Relaxed structures from a DFT study of thiophene adsorbed on amorphous SiO2 with 4.1 OH per nm²

They can include metastable forms and reference structures, such as a clean host or a free molecule. Learned potentials proposed many of the starting structures, and made any amorphous part.

A slab (C4H16O60SSi29), relaxed in r2SCAN+rVV10 with the first 34 atoms held:
110
Lattice="12.0481 0 0 -0.1842 12.0409 0 0 0 30" pbc="T T F"
H 6.495 8.504 6
H 1.397 2.37 6.221
H 5.891 4.253 6.189
H 11.44 11.547 6.236
O 0.269 11.59 6.618
O 0.771 2.226 6.933
O 8.161 3.645 7.092
H 10.634 4.226 7.212
Si 6.606 3.958 7.436
Si 6.571 8.685 7.449
Si 0.771 0.764 7.654
O 7.192 10.182 7.744
H 2.94 4.14 7.884
Si 9.444 3.98 8.027
O 5.941 2.668 8.148
O 7.549 7.546 8.092
O 5.076 8.57 8.086
O 2.237 0.405 8.21
O 6.488 5.182 8.481
O 9.145 0.083 8.704
O 11.695 0.874 8.784
O 9.067 5.368 8.81
O 3.884 10.753 8.875
O 9.703 2.679 8.951
Si 7.654 6.183 8.968
Si 7.948 10.878 9
Si 3.326 0.06 9.346
Si 10.2 1.178 9.301
Si 4.285 9.267 9.312
O 8.806 9.659 9.647
O 2.968 8.441 9.835
O 6.863 11.426 10.101
O 5.329 9.28 10.562
O 2.308 11.819 10.685
Si 3.018 4.297 9.329
O 3.02 5.893 9.462
O 4.471 1.163 9.659
Si 5.364 2.513 9.667
O 4.387 3.747 9.991
O 1.81 3.59 10.145
O 7.313 6.42 10.533
Si 2.844 7.021 10.574
O 6.528 2.608 10.808
O 10.344 1.096 10.902
Si 9.194 9.466 11.217
O 1.399 6.788 11.269
O 11.727 3.286 11.527
O 10.673 9.999 11.513
O 4.127 7.03 11.585
Si 1.295 3.318 11.659
O 8.993 7.954 11.712
Si 7.105 11.486 11.702
O 9.038 3.181 11.758
Si 10.454 2.374 11.903
Si 4.959 8.403 11.912
Si 7.613 2.432 12
Si 7.651 7.073 11.966
Si 2.001 0.284 12.139
O 7.959 0.855 12.067
O 8.17 10.353 12.105
O 1.94 1.918 12.206
O 0.322 11.792 12.37
O 6.402 7.989 12.494
O 1.695 4.581 12.626
Si 1.163 6.128 12.743
O 5.854 11.31 12.712
Si 11.414 10.587 12.824
O 3.971 9.262 12.853
O 7.927 6.022 13.153
O 11.706 6.152 13.34
O 2.753 11.624 13.27
O 10.724 1.853 13.395
O 0.219 9.339 13.385
O 7.14 2.771 13.514
O 1.96 7.188 13.698
O 10.342 11.254 13.875
Si 3.357 10.275 13.958
H 4.456 5.411 14.057
Si 1.157 8.451 14.376
H 7.997 10.33 14.413
Si 5.953 11.251 14.359
Si 10.339 0.725 14.483
Si 8.26 6.398 14.72
O 9.699 7.164 14.727
Si 7.391 1.854 14.849
O 7.134 10.24 14.837
O 6.268 0.705 14.927
O 8.811 1.074 14.903
S 3.822 3.204 14.878
Si 11.195 6.571 14.858
O 2.281 9.491 14.887
O 4.565 10.69 14.936
C 4.41 4.809 14.952
H 7.053 8.268 15.155
O 7.117 7.327 15.375
O 0.145 7.745 15.422
O 8.508 5.067 15.592
O 11.332 0.786 15.755
H 7.876 4.348 15.787
O 11.249 5.295 15.845
H 10.361 4.94 16.014
O 7.254 2.817 16.149
H 11.417 1.615 16.23
C 4.782 5.151 16.224
H 6.35 2.966 16.481
H 5.196 6.116 16.477
C 4.075 2.961 16.552
H 3.818 2.018 17.009
C 4.582 4.091 17.148
H 4.791 4.16 18.207

A slab (C4H16O60SSi29), relaxed in r2SCAN+rVV10 with the first 34 atoms held:
110
Lattice="12.0481 0 0 -0.1842 12.0409 0 0 0 30" pbc="T T F"
H 6.495 8.504 6
H 1.397 2.37 6.221
H 5.891 4.253 6.189
H 11.44 11.547 6.236
O 0.269 11.59 6.618
O 0.771 2.226 6.933
O 8.161 3.645 7.092
H 10.634 4.226 7.212
Si 6.606 3.958 7.436
Si 6.571 8.685 7.449
Si 0.771 0.764 7.654
O 7.192 10.182 7.744
H 2.94 4.14 7.884
Si 9.444 3.98 8.027
O 5.941 2.668 8.148
O 7.549 7.546 8.092
O 5.076 8.57 8.086
O 2.237 0.405 8.21
O 6.488 5.182 8.481
O 9.145 0.083 8.704
O 11.695 0.874 8.784
O 9.067 5.368 8.81
O 3.884 10.753 8.875
O 9.703 2.679 8.951
Si 7.654 6.183 8.968
Si 7.948 10.878 9
Si 3.326 0.06 9.346
Si 10.2 1.178 9.301
Si 4.285 9.267 9.312
O 8.806 9.659 9.647
O 2.968 8.441 9.835
O 6.863 11.426 10.101
O 5.329 9.28 10.562
O 2.308 11.819 10.685
Si 3.013 4.297 9.33
O 3.021 5.893 9.458
O 4.473 1.162 9.661
Si 5.365 2.514 9.67
O 4.38 3.743 9.991
O 1.799 3.602 10.15
O 7.318 6.421 10.535
Si 2.852 7.02 10.571
O 6.526 2.621 10.813
O 10.344 1.093 10.903
Si 9.196 9.471 11.214
O 1.406 6.788 11.271
O 11.721 3.276 11.547
O 10.682 9.995 11.495
O 4.133 7.03 11.58
Si 1.289 3.318 11.665
O 8.997 7.959 11.717
Si 7.105 11.488 11.705
O 9.038 3.175 11.789
Si 10.45 2.358 11.919
Si 4.957 8.404 11.911
Si 7.603 2.433 12.016
Si 7.65 7.083 11.965
Si 2.007 0.287 12.137
O 7.957 0.859 12.05
O 8.179 10.361 12.103
O 1.941 1.917 12.197
O 0.334 11.784 12.369
O 6.402 7.998 12.493
O 1.678 4.579 12.636
Si 1.177 6.129 12.742
O 5.862 11.314 12.725
O 3.96 9.266 12.842
Si 11.424 10.577 12.806
O 7.931 6.044 13.166
O 11.711 6.163 13.338
O 2.766 11.64 13.272
O 10.73 1.818 13.407
O 0.224 9.32 13.36
O 7.111 2.762 13.525
O 1.964 7.19 13.703
O 10.365 11.229 13.869
Si 3.367 10.284 13.953
H 4.205 2.255 14.082
H 5.044 4.722 14.428
Si 1.169 8.462 14.363
Si 5.958 11.266 14.377
Si 10.303 0.691 14.482
H 8.017 10.383 14.491
C 3.717 2.975 14.725
Si 8.242 6.446 14.725
O 9.699 7.183 14.749
O 8.759 0.98 14.838
Si 11.197 6.61 14.835
O 6.241 0.716 14.947
Si 7.376 1.861 14.883
C 4.172 4.306 14.915
O 2.279 9.508 14.879
O 7.135 10.247 14.857
O 4.573 10.675 14.936
H 7.017 8.306 15.147
C 2.596 2.685 15.447
O 7.099 7.366 15.37
O 0.153 7.761 15.422
H 2.038 1.763 15.502
O 8.368 5.088 15.612
O 11.242 0.796 15.797
C 3.392 5.013 15.784
O 11.129 5.318 15.824
H 9.276 4.915 15.912
H 11.953 4.836 15.993
H 7.517 3.706 16.082
H 3.511 6.03 16.122
O 7.283 2.763 16.193
S 2.114 4.038 16.386
H 10.885 1.235 16.571

A slab (C4H16O60SSi29), relaxed in r2SCAN+rVV10 with the first 34 atoms held:
110
Lattice="12.0481 0 0 -0.1842 12.0409 0 0 0 30" pbc="T T F"
H 6.495 8.504 6
H 1.397 2.37 6.221
H 5.891 4.253 6.189
H 11.44 11.547 6.236
O 0.269 11.59 6.618
O 0.771 2.226 6.933
O 8.161 3.645 7.092
H 10.634 4.226 7.212
Si 6.606 3.958 7.436
Si 6.571 8.685 7.449
Si 0.771 0.764 7.654
O 7.192 10.182 7.744
H 2.94 4.14 7.884
Si 9.444 3.98 8.027
O 5.941 2.668 8.148
O 7.549 7.546 8.092
O 5.076 8.57 8.086
O 2.237 0.405 8.21
O 6.488 5.182 8.481
O 9.145 0.083 8.704
O 11.695 0.874 8.784
O 9.067 5.368 8.81
O 3.884 10.753 8.875
O 9.703 2.679 8.951
Si 7.654 6.183 8.968
Si 7.948 10.878 9
Si 3.326 0.06 9.346
Si 10.2 1.178 9.301
Si 4.285 9.267 9.312
O 8.806 9.659 9.647
O 2.968 8.441 9.835
O 6.863 11.426 10.101
O 5.329 9.28 10.562
O 2.308 11.819 10.685
Si 3.015 4.298 9.329
O 3.019 5.894 9.459
O 4.472 1.163 9.661
Si 5.365 2.515 9.671
O 4.383 3.746 9.989
O 1.802 3.602 10.149
O 7.317 6.421 10.535
Si 2.851 7.02 10.573
O 6.524 2.62 10.818
O 10.347 1.096 10.902
Si 9.194 9.469 11.215
O 1.407 6.791 11.275
O 11.721 3.285 11.536
O 10.678 9.997 11.496
O 4.133 7.031 11.581
Si 1.289 3.32 11.663
O 8.997 7.957 11.717
Si 7.106 11.488 11.705
O 9.037 3.179 11.784
Si 10.452 2.367 11.912
Si 4.957 8.404 11.911
O 7.963 0.858 12.043
Si 7.606 2.43 12.017
Si 7.65 7.081 11.966
Si 2.003 0.288 12.135
O 8.176 10.358 12.104
O 1.936 1.918 12.197
O 0.329 11.788 12.367
O 6.403 7.997 12.494
O 1.677 4.581 12.636
Si 1.176 6.13 12.746
O 5.863 11.32 12.727
O 3.962 9.267 12.844
Si 11.423 10.578 12.805
O 7.929 6.04 13.164
O 11.711 6.166 13.344
O 2.762 11.641 13.27
O 10.738 1.832 13.4
O 0.23 9.324 13.353
O 7.127 2.75 13.531
O 1.964 7.19 13.709
O 10.364 11.225 13.876
Si 3.366 10.287 13.952
H 4.137 2.149 14.133
H 5.141 4.567 14.348
Si 1.169 8.465 14.361
Si 5.96 11.264 14.378
Si 10.319 0.704 14.469
H 8.01 10.372 14.476
C 3.7 2.932 14.737
Si 8.241 6.44 14.724
O 9.693 7.19 14.745
O 8.768 0.946 14.827
Si 11.192 6.619 14.837
Si 7.396 1.846 14.888
C 4.244 4.238 14.857
O 2.278 9.512 14.88
O 7.132 10.236 14.852
O 4.571 10.681 14.935
O 6.252 0.71 14.956
H 7.009 8.293 15.142
O 7.095 7.355 15.372
O 0.145 7.777 15.42
C 2.567 2.756 15.476
H 1.94 1.883 15.572
O 8.375 5.082 15.609
O 11.294 0.94 15.743
C 3.516 5.042 15.686
O 11.121 5.337 15.837
H 9.284 4.91 15.909
H 11.944 4.86 16.02
H 3.703 6.065 15.968
H 7.542 3.689 16.089
O 7.309 2.747 16.198
S 2.181 4.186 16.341
H 11.118 0.461 16.555

A slab (C4H16O60SSi29), relaxed in r2SCAN+rVV10 with the first 34 atoms held:
110
Lattice="12.0481 0 0 -0.1842 12.0409 0 0 0 30" pbc="T T F"
H 6.495 8.504 6
H 1.397 2.37 6.221
H 5.891 4.253 6.189
H 11.44 11.547 6.236
O 0.269 11.59 6.618
O 0.771 2.226 6.933
O 8.161 3.645 7.092
H 10.634 4.226 7.212
Si 6.606 3.958 7.436
Si 6.571 8.685 7.449
Si 0.771 0.764 7.654
O 7.192 10.182 7.744
H 2.94 4.14 7.884
Si 9.444 3.98 8.027
O 5.941 2.668 8.148
O 7.549 7.546 8.092
O 5.076 8.57 8.086
O 2.237 0.405 8.21
O 6.488 5.182 8.481
O 9.145 0.083 8.704
O 11.695 0.874 8.784
O 9.067 5.368 8.81
O 3.884 10.753 8.875
O 9.703 2.679 8.951
Si 7.654 6.183 8.968
Si 7.948 10.878 9
Si 3.326 0.06 9.346
Si 10.2 1.178 9.301
Si 4.285 9.267 9.312
O 8.806 9.659 9.647
O 2.968 8.441 9.835
O 6.863 11.426 10.101
O 5.329 9.28 10.562
O 2.308 11.819 10.685
Si 3.015 4.296 9.329
O 3.025 5.892 9.452
O 4.473 1.162 9.661
Si 5.365 2.514 9.669
O 4.381 3.743 9.99
O 1.8 3.601 10.149
O 7.322 6.421 10.536
Si 2.856 7.018 10.566
O 6.528 2.622 10.809
O 10.347 1.096 10.903
Si 9.195 9.473 11.215
O 1.41 6.785 11.263
O 11.724 3.277 11.546
O 10.678 10.004 11.499
O 4.137 7.026 11.575
Si 1.292 3.315 11.664
O 9 7.961 11.717
Si 7.104 11.49 11.704
O 9.038 3.177 11.791
Si 10.451 2.362 11.918
Si 4.96 8.4 11.91
O 7.96 0.86 12.041
Si 7.603 2.433 12.013
Si 7.655 7.082 11.967
Si 2.008 0.285 12.139
O 8.175 10.359 12.105
O 1.946 1.916 12.198
O 0.335 11.784 12.379
O 6.406 7.997 12.493
O 1.682 4.577 12.635
Si 1.18 6.127 12.733
O 5.86 11.319 12.724
O 3.962 9.259 12.842
Si 11.419 10.58 12.814
O 7.941 6.045 13.166
O 11.71 6.165 13.319
O 2.768 11.632 13.27
O 10.734 1.828 13.409
O 0.213 9.318 13.369
O 7.104 2.756 13.52
O 1.964 7.187 13.697
O 10.357 11.23 13.879
Si 3.366 10.277 13.952
H 4.162 2.399 14.372
Si 1.165 8.454 14.361
H 7.998 10.37 14.435
Si 5.95 11.269 14.376
Si 10.292 0.705 14.475
Si 8.247 6.436 14.729
O 8.736 0.952 14.811
Si 11.201 6.594 14.821
O 9.706 7.174 14.759
O 6.218 0.722 14.946
Si 7.368 1.854 14.877
O 2.274 9.503 14.877
O 7.135 10.257 14.852
O 4.57 10.67 14.936
C 3.463 2.926 15.002
H 7.016 8.293 15.148
S 3.733 4.565 15.398
O 7.112 7.359 15.383
O 0.154 7.745 15.419
H 1.956 1.438 15.455
C 2.316 2.45 15.574
O 8.376 5.075 15.611
O 11.228 0.935 15.779
H 11.918 4.698 15.799
O 11.143 5.281 15.783
H 9.292 4.883 15.877
H 7.531 3.695 16.079
O 7.277 2.757 16.185
C 2.312 4.641 16.346
C 1.658 3.432 16.357
H 10.981 0.502 16.597
H 0.772 3.228 16.947
H 2.06 5.545 16.878

A slab (C4H16O60SSi29), relaxed in r2SCAN+rVV10 with the first 34 atoms held:
110
Lattice="12.0481 0 0 -0.1842 12.0409 0 0 0 30" pbc="T T F"
H 6.495 8.504 6
H 1.397 2.37 6.221
H 5.891 4.253 6.189
H 11.44 11.547 6.236
O 0.269 11.59 6.618
O 0.771 2.226 6.933
O 8.161 3.645 7.092
H 10.634 4.226 7.212
Si 6.606 3.958 7.436
Si 6.571 8.685 7.449
Si 0.771 0.764 7.654
O 7.192 10.182 7.744
H 2.94 4.14 7.884
Si 9.444 3.98 8.027
O 5.941 2.668 8.148
O 7.549 7.546 8.092
O 5.076 8.57 8.086
O 2.237 0.405 8.21
O 6.488 5.182 8.481
O 9.145 0.083 8.704
O 11.695 0.874 8.784
O 9.067 5.368 8.81
O 3.884 10.753 8.875
O 9.703 2.679 8.951
Si 7.654 6.183 8.968
Si 7.948 10.878 9
Si 3.326 0.06 9.346
Si 10.2 1.178 9.301
Si 4.285 9.267 9.312
O 8.806 9.659 9.647
O 2.968 8.441 9.835
O 6.863 11.426 10.101
O 5.329 9.28 10.562
O 2.308 11.819 10.685
Si 3.014 4.297 9.33
O 3.022 5.893 9.458
O 4.473 1.162 9.661
Si 5.365 2.514 9.67
O 4.38 3.743 9.992
O 1.798 3.603 10.148
O 7.318 6.421 10.535
Si 2.851 7.02 10.571
O 6.525 2.62 10.815
O 10.344 1.094 10.902
Si 9.195 9.471 11.214
O 1.407 6.788 11.272
O 11.719 3.279 11.545
O 10.68 9.996 11.495
O 4.132 7.031 11.581
Si 1.288 3.318 11.663
O 8.996 7.959 11.717
Si 7.105 11.489 11.705
O 9.037 3.176 11.791
Si 10.45 2.359 11.919
Si 4.957 8.405 11.912
O 7.959 0.859 12.05
Si 7.603 2.432 12.017
Si 7.65 7.083 11.965
Si 2.005 0.287 12.135
O 8.177 10.36 12.104
O 1.938 1.917 12.192
O 0.333 11.783 12.367
O 6.402 7.998 12.494
O 1.679 4.578 12.635
Si 1.178 6.128 12.742
O 5.862 11.318 12.726
O 3.962 9.267 12.844
Si 11.423 10.576 12.806
O 7.931 6.044 13.166
O 11.712 6.16 13.339
O 2.763 11.641 13.272
O 10.733 1.818 13.405
O 0.224 9.318 13.358
O 7.11 2.758 13.526
O 1.965 7.189 13.704
O 10.367 11.229 13.871
Si 3.365 10.286 13.953
H 4.179 2.173 14.088
H 4.988 4.649 14.432
Si 1.168 8.461 14.363
Si 5.957 11.266 14.378
Si 10.306 0.692 14.481
H 8.009 10.371 14.475
C 3.68 2.887 14.727
Si 8.242 6.448 14.725
O 9.7 7.183 14.748
O 8.763 0.98 14.839
Si 11.197 6.607 14.834
Si 7.38 1.86 14.885
C 4.119 4.223 14.918
O 2.277 9.509 14.879
O 7.131 10.242 14.853
O 4.57 10.681 14.936
O 6.246 0.714 14.953
H 7.015 8.307 15.146
C 2.557 2.586 15.441
O 7.102 7.368 15.372
O 0.152 7.76 15.421
H 2.009 1.658 15.493
O 8.366 5.089 15.613
O 11.249 0.801 15.794
C 3.326 4.923 15.781
O 11.123 5.315 15.823
H 9.275 4.915 15.91
H 11.935 4.806 15.974
H 7.519 3.707 16.082
H 3.428 5.943 16.113
O 7.288 2.764 16.194
S 2.056 3.934 16.377
H 10.892 1.233 16.572

A slab (C4H16O60SSi29), relaxed in r2SCAN+rVV10 with the first 34 atoms held:
110
Lattice="12.0481 0 0 -0.1842 12.0409 0 0 0 30" pbc="T T F"
H 6.495 8.504 6
H 1.397 2.37 6.221
H 5.891 4.253 6.189
H 11.44 11.547 6.236
O 0.269 11.59 6.618
O 0.771 2.226 6.933
O 8.161 3.645 7.092
H 10.634 4.226 7.212
Si 6.606 3.958 7.436
Si 6.571 8.685 7.449
Si 0.771 0.764 7.654
O 7.192 10.182 7.744
H 2.94 4.14 7.884
Si 9.444 3.98 8.027
O 5.941 2.668 8.148
O 7.549 7.546 8.092
O 5.076 8.57 8.086
O 2.237 0.405 8.21
O 6.488 5.182 8.481
O 9.145 0.083 8.704
O 11.695 0.874 8.784
O 9.067 5.368 8.81
O 3.884 10.753 8.875
O 9.703 2.679 8.951
Si 7.654 6.183 8.968
Si 7.948 10.878 9
Si 3.326 0.06 9.346
Si 10.2 1.178 9.301
Si 4.285 9.267 9.312
O 8.806 9.659 9.647
O 2.968 8.441 9.835
O 6.863 11.426 10.101
O 5.329 9.28 10.562
O 2.308 11.819 10.685
Si 3.012 4.295 9.329
O 3.016 5.891 9.458
O 4.473 1.163 9.661
Si 5.365 2.515 9.669
O 4.379 3.743 9.99
O 1.797 3.597 10.146
O 7.321 6.421 10.535
Si 2.854 7.02 10.57
O 6.528 2.627 10.808
O 10.35 1.096 10.904
Si 9.197 9.474 11.215
O 1.41 6.792 11.276
O 10.683 9.999 11.497
O 11.728 3.273 11.556
O 4.137 7.028 11.576
Si 1.296 3.313 11.664
O 9 7.961 11.715
Si 7.106 11.491 11.704
O 9.042 3.178 11.789
Si 10.452 2.36 11.923
Si 4.961 8.402 11.911
O 7.962 0.863 12.032
Si 7.606 2.435 12.01
Si 7.655 7.083 11.965
Si 2.011 0.284 12.139
O 8.18 10.363 12.104
O 1.96 1.917 12.196
O 0.335 11.787 12.378
O 6.407 7.998 12.493
O 1.693 4.576 12.632
Si 1.184 6.124 12.742
O 5.864 11.322 12.727
O 3.965 9.257 12.848
Si 11.429 10.573 12.809
O 7.94 6.045 13.165
O 11.717 6.156 13.335
O 2.77 11.628 13.266
O 10.729 1.823 13.414
O 0.233 9.313 13.357
O 7.111 2.755 13.518
O 1.972 7.175 13.713
O 10.366 11.212 13.883
Si 3.369 10.278 13.955
Si 1.175 8.451 14.363
Si 5.95 11.276 14.379
Si 10.295 0.689 14.471
H 4.147 3.226 14.509
H 8.002 10.388 14.458
Si 8.249 6.444 14.725
O 9.705 7.185 14.746
O 8.736 0.933 14.794
Si 11.199 6.602 14.831
Si 7.376 1.85 14.872
O 2.28 9.502 14.882
O 7.133 10.261 14.857
O 4.571 10.673 14.939
O 6.216 0.729 14.95
H 7.018 8.301 15.141
C 3.365 3.444 15.221
O 7.11 7.366 15.375
O 0.152 7.759 15.42
S 2.127 2.304 15.511
O 8.379 5.087 15.614
O 11.223 0.912 15.783
O 11.121 5.309 15.814
H 11.914 4.763 15.947
H 9.296 4.907 15.889
H 3.864 5.426 15.927
C 3.192 4.579 15.965
H 7.562 3.694 16.067
O 7.305 2.757 16.179
H 11.192 0.249 16.475
C 1.36 3.326 16.649
C 2.044 4.509 16.794
H 0.486 2.976 17.177
H 1.746 5.288 17.484
